Relaxed point defects in In2CdS4 (Imma)

Each is one defect in a periodic cell, named by the atoms that it adds and removes. Nearby atoms may have rearranged, and its site needn't be the most stable one. Unless it was free, the lattice is the bulk crystal's, which may come from another functional.

One In vacancy (Cd10In19S40, net moment 1 μB), relaxed in r2SCAN:
69
Lattice="-7.6601 7.7895 0 11.4901 3.8948 5.4503 30.6403 7.7895 0" pbc="T T T"
S 1.74 1.857 0.011
S -1.826 5.85 0.041
S 1.799 5.858 0.037
S 9.426 5.858 0.043
S 13.465 5.862 0.035
In 22.959 7.692 0.015
In 7.646 7.789 0.037
S 24.781 9.701 0.006
In 22.984 11.63 0.035
S 17.216 13.618 0.038
In 15.325 3.935 0.054
S 5.859 5.838 0.1
S 17.007 5.788 0.129
S 21.319 5.781 0.102
In 15.372 7.711 0.051
In 15.329 11.69 0.086
S 24.74 13.643 0.116
S 21.237 13.655 0.073
In 3.823 9.682 1.386
In 11.503 9.749 1.44
In 19.136 9.668 1.44
In 3.802 1.921 1.485
In 26.85 9.657 1.472
S 30.637 11.938 2.448
S 7.689 4.001 2.594
S 11.488 4.024 2.648
S 0.02 7.721 2.593
S 23.005 7.741 2.639
S 22.971 11.862 2.625
Cd 17.211 5.813 2.702
Cd 21.083 5.839 2.664
Cd 1.984 5.929 2.702
Cd 9.537 5.878 2.736
Cd 13.444 5.893 2.739
S 7.63 7.69 2.654
S 15.316 7.716 2.673
S 7.601 11.766 2.672
S 15.362 11.79 2.682
Cd 20.924 13.434 2.711
Cd 25.043 13.405 2.748
Cd 17.235 13.68 2.732
Cd 28.669 13.786 2.718
Cd 5.75 5.785 2.774
S 11.477 7.668 2.819
S 26.949 11.706 2.847
S 11.489 11.773 2.843
S 34.445 11.777 2.85
S 26.918 7.629 2.868
S 3.88 7.71 2.88
S 19.143 7.652 2.856
S 19.058 11.7 2.864
S 26.673 15.457 2.875
S 30.63 10.336 3.602
In 7.64 9.745 4.025
In 15.34 9.755 4.033
In 22.955 9.763 4.025
In 30.669 17.551 3.987
In 3.849 11.6 5.115
S 9.747 5.733 5.443
S 17.324 5.835 5.423
In 11.485 7.789 5.355
In 19.129 7.788 5.435
In 11.483 11.69 5.422
S 13.284 13.627 5.375
S 17.381 13.639 5.414
S 20.967 13.621 5.393
S 25.023 13.591 5.402
S 28.6 13.622 5.396
S 32.668 13.617 5.408
